Relaxed structures: P4/nmm NdSF(001) on F-43m BP(100)

5 cells of NdSF(001) on 8 of BP(100), with [2-10] along [001]; the film is strained by +3.0% and +3.0% in the plane and −3.2% along its normal. The learned potential PET-MAD placed the film on the substrate, for up to three pairs of terminations. DFT then relaxed up to 6 Å on each side of the interface, with the rest of the substrate held and the rest of the film rigid, and the same atoms of each slab alone.

The interface (80 B, 30 F, 30 Nd, 80 P and 30 S atoms), relaxed in r2SCAN+rVV10:
250
Lattice="6.4021 6.4021 0 -6.4021 6.4021 0 0 0 56" pbc="T T F"
B 3.195 3.197 7.08
B -0.006 6.398 7.08
B 6.396 6.398 7.08
B 3.195 9.599 7.08
P -0.001 1.741 7.355
P 0.002 4.653 7.358
P -3.202 4.942 7.355
P 3.2 4.942 7.355
P -3.199 7.854 7.358
P 3.203 7.854 7.358
P -0.001 8.143 7.355
P 0.002 11.055 7.358
B -1.598 1.602 8.553
B 1.6 1.599 8.551
B -4.799 4.803 8.553
B -1.601 4.8 8.551
B 1.603 4.803 8.553
B 4.801 4.8 8.551
B -1.598 8.004 8.553
B 1.6 8.001 8.551
P -1.596 3.201 9.697
P 1.599 3.201 9.695
P -4.797 6.402 9.697
P -1.602 6.402 9.695
P 1.605 6.402 9.697
P 4.8 6.402 9.695
P -1.596 9.603 9.697
P 1.599 9.603 9.695
B 0 0 10.821
B -3.201 3.201 10.821
B 0.001 3.202 10.821
B 3.201 3.201 10.821
B -3.2 6.403 10.821
B 0 6.402 10.821
B 3.202 6.403 10.821
B 0.001 9.604 10.821
P 0 1.601 11.952
P -3.201 4.802 11.952
P 0 4.802 11.952
P 3.201 4.802 11.952
P -3.201 8.003 11.952
P 0 8.003 11.952
P 3.201 8.003 11.952
P 0 11.204 11.952
B -1.601 1.601 13.083
B 1.6 1.601 13.083
B -4.802 4.802 13.083
B -1.6 4.802 13.083
B 1.601 4.802 13.083
B 4.802 4.802 13.083
B -1.601 8.003 13.083
B 1.601 8.003 13.083
P -1.601 3.201 14.215
P 1.6 3.201 14.215
P -4.802 6.402 14.215
P -1.601 6.402 14.215
P 1.6 6.402 14.215
P 4.802 6.402 14.215
P -1.601 9.603 14.215
P 1.601 9.603 14.215
B 0 0 15.347
B -3.201 3.201 15.347
B 0 3.201 15.347
B 3.201 3.201 15.347
B -3.201 6.402 15.347
B 0 6.402 15.347
B 3.201 6.402 15.347
B 0 9.603 15.347
P 0 1.601 16.479
P -3.201 4.802 16.479
P 0 4.802 16.479
P 3.201 4.802 16.479
P -3.201 8.003 16.479
P 0 8.003 16.479
P 3.201 8.003 16.479
P 0 11.204 16.479
B -1.601 1.601 17.61
B 1.601 1.601 17.61
B -4.802 4.802 17.61
B -1.6 4.802 17.61
B 1.601 4.802 17.61
B 4.802 4.802 17.61
B -1.601 8.003 17.61
B 1.601 8.003 17.61
P -1.601 3.201 18.742
P 1.6 3.201 18.742
P -4.802 6.402 18.742
P -1.601 6.402 18.742
P 1.6 6.402 18.742
P 4.802 6.402 18.742
P -1.601 9.603 18.742
P 1.601 9.603 18.742
B 0 0 19.874
B -3.201 3.201 19.874
B 0 3.201 19.874
B 3.201 3.201 19.874
B -3.201 6.402 19.874
B 0 6.402 19.874
B 3.201 6.402 19.874
B 0 9.603 19.874
P 0 1.601 21.006
P -3.201 4.802 21.006
P 0 4.802 21.006
P 3.201 4.802 21.006
P -3.201 8.003 21.006
P 0 8.003 21.006
P 3.201 8.003 21.006
P 0 11.204 21.006
B -1.601 1.601 22.137
B 1.6 1.601 22.137
B -4.802 4.802 22.137
B -1.6 4.802 22.137
B 1.601 4.802 22.137
B 4.802 4.802 22.137
B -1.601 8.003 22.137
B 1.601 8.003 22.137
P -1.614 3.201 23.291
P 1.589 3.208 23.253
P -4.803 6.382 23.264
P -1.595 6.382 23.273
P 1.593 6.422 23.272
P 4.801 6.423 23.264
P -1.588 9.595 23.254
P 1.61 9.603 23.291
B 3.202 3.202 24.343
B -0.004 3.21 24.406
B -3.202 6.318 24.393
B 0 6.401 24.425
B 6.401 6.401 24.39
B 3.199 6.487 24.394
B 0.003 9.594 24.41
B -3.203 3.202 24.467
P 3.197 4.867 25.402
P -3.198 7.938 25.4
P 0.022 1.605 25.513
P -0.023 11.198 25.517
P -0.008 4.798 25.568
P 0.004 8.004 25.568
P -3.215 4.75 25.667
P 3.216 8.056 25.667
B 1.665 4.803 26.567
B 4.735 4.893 26.567
B -4.737 7.911 26.565
B -1.669 8.002 26.568
B -1.475 1.661 26.754
B -1.557 4.833 26.828
B 1.557 7.971 26.825
B 1.477 11.143 26.754
P 2.008 3.139 27.529
P -2.009 9.667 27.532
P -4.862 6.382 27.783
P 4.864 6.423 27.783
P 1.668 6.268 27.857
P -1.667 6.537 27.857
P -1.246 3.203 28.057
P 1.248 9.6 28.056
B 0.596 3.385 28.74
B -0.595 9.418 28.741
B 3.3 6.348 28.911
B -3.3 6.456 28.911
Nd 0 6.399 30.243
S -2.808 5.229 30.304
S 2.808 7.575 30.305
S 1.118 3.775 30.446
S -1.116 9.027 30.446
S 0 0 30.769
Nd -1.308 2.54 31.333
Nd 1.308 10.263 31.333
Nd 3.866 5.204 31.423
Nd -3.867 7.6 31.423
F -3.201 3.201 32.696
F 3.201 3.201 32.702
F -0.769 4.432 32.745
F 0.768 8.372 32.746
F 0.64 2.031 32.844
F 1.951 5.686 32.776
F -1.952 7.118 32.776
F -0.641 10.772 32.844
F -4.409 5.697 32.889
F 4.408 7.107 32.89
Nd 0 0 34.336
Nd 1.26 3.884 34.329
Nd -2.509 5.131 34.337
Nd 2.509 7.673 34.337
Nd -1.261 8.92 34.33
S -1.281 2.561 35.126
S 3.841 5.122 35.126
S -0.001 6.402 35.126
S -3.842 7.683 35.126
S 1.28 10.243 35.126
S 0 0 37.184
S 1.28 3.841 37.184
S -2.561 5.121 37.184
S 2.561 7.682 37.184
S -1.28 8.963 37.184
Nd -1.281 2.561 37.974
Nd 3.841 5.121 37.974
Nd -0.001 6.402 37.974
Nd -3.842 7.682 37.974
Nd 1.28 10.243 37.974
F 0.639 1.921 39.492
F -3.202 3.201 39.492
F 3.201 3.201 39.495
F -0.641 4.482 39.495
F -4.482 5.762 39.495
F 1.92 5.762 39.492
F -1.922 7.042 39.492
F 4.481 7.042 39.495
F 0.64 8.323 39.495
F -0.641 10.883 39.492
Nd 0 0.001 41.012
Nd 1.28 3.842 41.012
Nd -2.561 5.122 41.012
Nd 2.56 7.683 41.012
Nd -1.281 8.964 41.012
S -1.281 2.561 41.803
S 3.841 5.122 41.803
S -0.001 6.402 41.803
S -3.842 7.683 41.803
S 1.28 10.243 41.803
S 0 0 43.86
S 1.28 3.841 43.86
S -2.561 5.121 43.86
S 2.561 7.682 43.86
S -1.28 8.963 43.86
Nd -1.283 2.558 44.692
Nd 3.839 5.119 44.692
Nd -0.002 6.399 44.692
Nd -3.844 7.68 44.692
Nd 1.278 10.241 44.692
F 0.641 1.918 46.288
F -0.634 4.482 46.29
F -4.475 5.762 46.29
F 1.922 5.759 46.288
F -1.92 7.039 46.288
F 4.487 7.043 46.29
F 0.646 8.323 46.29
F -3.195 9.603 46.29
F 3.202 9.6 46.288
F -0.639 10.881 46.288
Nd 1.283 3.842 47.903
Nd -2.558 5.122 47.903
Nd -6.399 6.403 47.903
Nd 2.564 7.683 47.903
Nd -1.278 8.964 47.903
S -1.277 2.567 48.795
S 3.845 5.127 48.795
S 0.003 6.408 48.795
S -3.838 7.688 48.795
S 1.284 10.249 48.795

The strained slab of P4/nmm NdSF(001) alone (30 F, 30 Nd and 30 S atoms), relaxed in r2SCAN+rVV10:
90
Lattice="6.4021 6.4021 0 -6.4021 6.4021 0 0 0 32" pbc="T T F"
S 1.267 3.845 6.906
S -2.574 5.125 6.906
S 6.388 6.406 6.906
S 2.547 7.686 6.906
S -1.294 8.967 6.906
Nd -1.294 2.565 7.789
Nd 3.828 5.125 7.789
Nd -0.013 6.405 7.789
Nd -3.855 7.686 7.789
Nd 1.267 10.246 7.789
F 0.627 1.924 9.316
F 3.188 3.204 9.316
F -0.654 4.484 9.316
F -4.495 5.765 9.316
F 1.907 5.765 9.316
F -1.934 7.046 9.316
F 4.468 7.045 9.316
F 0.627 8.326 9.316
F 3.188 9.606 9.316
F -0.653 10.887 9.316
Nd 1.267 3.844 10.832
Nd -2.574 5.125 10.832
Nd 6.389 6.405 10.832
Nd 2.548 7.686 10.832
Nd -1.294 8.966 10.832
S -1.294 2.564 11.634
S 3.828 5.125 11.634
S -0.014 6.405 11.634
S -3.855 7.686 11.634
S 1.267 10.246 11.634
S 1.267 3.844 13.691
S -2.574 5.124 13.691
S 6.389 6.405 13.691
S 2.548 7.685 13.691
S -1.294 8.966 13.691
Nd -1.294 2.564 14.481
Nd 3.828 5.125 14.481
Nd -0.014 6.405 14.481
Nd -3.855 7.685 14.481
Nd 1.267 10.246 14.481
F 0.626 1.924 15.999
F 3.188 3.204 16.002
F -0.654 4.485 16.002
F -4.495 5.765 16.002
F 1.907 5.765 15.999
F -1.935 7.045 15.999
F 4.468 7.045 16.002
F 0.627 8.326 16.002
F 3.187 9.606 15.999
F -0.654 10.887 15.999
Nd 1.267 3.845 17.519
Nd -2.574 5.125 17.519
Nd 6.389 6.406 17.519
Nd 2.547 7.686 17.519
Nd -1.294 8.967 17.519
S -1.294 2.564 18.31
S 3.828 5.125 18.31
S -0.014 6.405 18.31
S -3.855 7.686 18.31
S 1.267 10.246 18.31
S 1.267 3.844 20.367
S -2.574 5.124 20.367
S 6.389 6.405 20.367
S 2.548 7.685 20.367
S -1.294 8.966 20.367
Nd -1.296 2.561 21.199
Nd 3.826 5.122 21.199
Nd -0.016 6.403 21.199
Nd -3.857 7.683 21.199
Nd 1.265 10.244 21.199
F 0.628 1.921 22.796
F 3.194 3.204 22.797
F -0.647 4.485 22.797
F -4.489 5.765 22.797
F 1.908 5.762 22.796
F -1.933 7.043 22.796
F 4.474 7.046 22.797
F 0.633 8.326 22.797
F 3.189 9.603 22.796
F -0.652 10.884 22.796
Nd 1.27 3.845 24.411
Nd -2.571 5.125 24.411
Nd 6.392 6.406 24.411
Nd 2.551 7.686 24.411
Nd -1.291 8.967 24.411
S -1.29 2.57 25.302
S 3.832 5.131 25.302
S -0.01 6.411 25.302
S -3.851 7.691 25.302
S 1.271 10.252 25.302

The interface (80 B, 30 F, 30 Nd, 80 P and 30 S atoms), relaxed in r2SCAN+rVV10:
250
Lattice="6.4021 6.4021 0 -6.4021 6.4021 0 0 0 57.6" pbc="T T F"
P 0.001 4.794 7.035
P -3.2 7.995 7.035
P 3.202 7.995 7.035
P 0.001 11.196 7.035
B -1.128 4.801 8.504
B 1.129 4.803 8.508
B -4.329 8.002 8.504
B -2.072 8.004 8.508
B 2.073 8.002 8.504
B 4.33 8.004 8.508
B -1.128 11.203 8.504
B 1.129 11.205 8.508
P -1.6 3.201 9.484
P 1.602 3.201 9.482
P -4.801 6.402 9.484
P -1.599 6.402 9.482
P 1.602 6.402 9.484
P 4.803 6.402 9.482
P -1.599 9.603 9.484
P 1.602 9.603 9.482
B 0.001 0.044 10.638
B -3.2 3.245 10.638
B 0.001 3.156 10.639
B 3.202 3.245 10.638
B -3.2 6.357 10.639
B 0.001 6.446 10.638
B 3.202 6.357 10.639
B 0.001 9.558 10.639
P 0 1.599 11.789
P -3.201 4.801 11.789
P 0.001 4.801 11.75
P 3.201 4.801 11.789
P -3.2 8.002 11.75
P 0 8.002 11.789
P 3.202 8.002 11.75
P 0.001 11.203 11.75
B -1.601 1.601 12.901
B 1.6 1.601 12.901
B -4.802 4.802 12.901
B -1.6 4.802 12.901
B 1.601 4.802 12.901
B 4.802 4.802 12.901
B -1.601 8.003 12.901
B 1.601 8.003 12.901
P -1.601 3.201 14.033
P 1.6 3.201 14.033
P -4.802 6.402 14.033
P -1.601 6.402 14.033
P 1.6 6.402 14.033
P 4.802 6.402 14.033
P -1.601 9.603 14.033
P 1.601 9.603 14.033
B 0 0 15.165
B -3.201 3.201 15.165
B 0 3.201 15.165
B 3.201 3.201 15.165
B -3.201 6.402 15.165
B 0 6.402 15.165
B 3.201 6.402 15.165
B 0 9.603 15.165
P 0 1.601 16.296
P -3.201 4.802 16.296
P 0 4.802 16.296
P 3.201 4.802 16.296
P -3.201 8.003 16.296
P 0 8.003 16.296
P 3.201 8.003 16.296
P 0 11.204 16.296
B -1.601 1.601 17.428
B 1.601 1.601 17.428
B -4.802 4.802 17.428
B -1.6 4.802 17.428
B 1.601 4.802 17.428
B 4.802 4.802 17.428
B -1.601 8.003 17.428
B 1.601 8.003 17.428
P -1.601 3.201 18.56
P 1.6 3.201 18.56
P -4.802 6.402 18.56
P -1.601 6.402 18.56
P 1.6 6.402 18.56
P 4.802 6.402 18.56
P -1.601 9.603 18.56
P 1.601 9.603 18.56
B 0 0 19.692
B -3.201 3.201 19.692
B 0 3.201 19.692
B 3.201 3.201 19.692
B -3.201 6.402 19.692
B 0 6.402 19.692
B 3.201 6.402 19.692
B 0 9.603 19.692
P 0 1.601 20.823
P -3.201 4.802 20.823
P 0 4.802 20.823
P 3.201 4.802 20.823
P -3.201 8.003 20.823
P 0 8.003 20.823
P 3.201 8.003 20.823
P 0 11.204 20.823
B -1.601 1.601 21.955
B 1.6 1.601 21.955
B -4.802 4.802 21.955
B -1.6 4.802 21.955
B 1.601 4.802 21.955
B 4.802 4.802 21.955
B -1.601 8.003 21.955
B 1.601 8.003 21.955
P -1.601 3.201 23.087
P 1.6 3.201 23.087
P -4.802 6.402 23.087
P -1.601 6.402 23.087
P 1.6 6.402 23.087
P 4.802 6.402 23.087
P -1.601 9.603 23.087
P 1.601 9.603 23.087
B -0.002 0.011 24.216
B -3.195 3.217 24.204
B 0.013 3.195 24.227
B 3.188 3.207 24.228
B -3.212 6.386 24.233
B 0.011 6.418 24.232
B 3.203 6.391 24.216
B -0.006 9.586 24.204
P 0.032 4.804 25.343
P -3.232 8 25.344
P 3.197 8.017 25.294
P 0.003 11.189 25.293
P -0.008 1.602 25.388
P -3.193 4.783 25.391
P 3.209 4.799 25.388
P -0.008 8.02 25.39
B -1.511 4.801 26.485
B 1.596 4.83 26.542
B -4.798 7.973 26.541
B -1.689 8.002 26.486
B 4.731 8.021 26.465
B 1.678 8.056 26.471
B -1.53 11.185 26.465
B 1.522 11.15 26.47
P -4.805 6.283 27.641
P -1.601 6.402 27.634
P 4.8 6.401 27.569
P 1.603 6.52 27.641
P -1.617 3.214 27.654
P 1.602 3.2 27.704
P -1.581 9.589 27.656
P 1.601 9.603 27.718
B -0.01 0.346 28.579
B -0.026 2.753 28.64
B 3.229 3.645 28.641
B -3.189 3.917 28.627
B -3.202 5.752 28.56
B 3.209 6.058 28.581
B 0 7.051 28.559
B -0.009 8.884 28.628
P 0.259 1.508 29.989
P 2.928 4.892 29.984
P -2.862 4.974 30.245
P -0.334 7.824 30.249
S -4.311 5.058 31.879
S 1.12 7.716 31.878
S -0.283 3.82 32.199
S 4.803 6.382 32.201
S -2.924 8.953 32.192
Nd -1.601 6.387 32.706
Nd 0.973 1.317 32.896
Nd 2.229 5.053 32.897
Nd 3.625 8.948 32.916
Nd -0.423 10.223 32.91
F 0.312 5.845 34.35
F -3.51 6.927 34.349
F 1.602 9.586 34.306
F -2.315 4.477 34.356
F 2.797 7.084 34.351
F -0.886 8.293 34.351
F 0.407 12.085 34.35
F -0.966 1.908 34.457
F 1.601 3.184 34.48
F 4.169 4.456 34.456
Nd -0.321 3.86 35.888
Nd -4.158 5.097 35.92
Nd 4.803 6.383 35.907
Nd 0.959 7.672 35.92
Nd -2.879 8.909 35.889
S 0.961 1.263 36.699
S 2.242 5.104 36.699
S -1.6 6.384 36.699
S 3.522 8.945 36.699
S -0.319 10.226 36.699
S -0.319 3.823 38.756
S -4.16 5.104 38.756
S 4.803 6.384 38.756
S 0.962 7.664 38.756
S -2.88 8.945 38.756
Nd 0.961 1.262 39.546
Nd 2.241 5.104 39.546
Nd -1.6 6.384 39.546
Nd 3.522 8.945 39.546
Nd -0.319 10.225 39.546
F -0.96 1.903 41.064
F 1.601 3.183 41.067
F -2.24 4.464 41.067
F 4.162 4.464 41.064
F 0.321 5.744 41.064
F -3.521 7.024 41.064
F 2.882 7.025 41.067
F -0.959 8.305 41.067
F 1.601 9.585 41.064
F 0.321 12.146 41.067
Nd -0.319 3.824 42.584
Nd -4.16 5.105 42.584
Nd 4.803 6.385 42.584
Nd 0.961 7.665 42.584
Nd -2.88 8.946 42.584
S 0.961 1.263 43.375
S 2.242 5.104 43.375
S -1.6 6.384 43.375
S 3.522 8.945 43.375
S -0.319 10.226 43.375
S -0.319 3.823 45.432
S -4.16 5.104 45.432
S 4.803 6.384 45.432
S 0.962 7.664 45.432
S -2.88 8.945 45.432
Nd 0.959 1.26 46.264
Nd 2.24 5.101 46.264
Nd -1.602 6.382 46.264
Nd 3.52 8.943 46.264
Nd -0.321 10.223 46.264
F -0.958 1.9 47.86
F 1.608 3.183 47.862
F -2.233 4.464 47.862
F 4.164 4.461 47.86
F 0.322 5.741 47.86
F -3.519 7.022 47.86
F 2.888 7.025 47.862
F -0.953 8.305 47.862
F 1.603 9.582 47.86
F 0.328 12.146 47.862
Nd -0.316 3.824 49.475
Nd -4.157 5.104 49.475
Nd 4.806 6.385 49.475
Nd 0.964 7.665 49.475
Nd -2.877 8.946 49.475
S 0.965 1.268 50.367
S 2.246 5.11 50.367
S -1.596 6.39 50.367
S 3.526 8.951 50.367
S -0.315 10.231 50.367
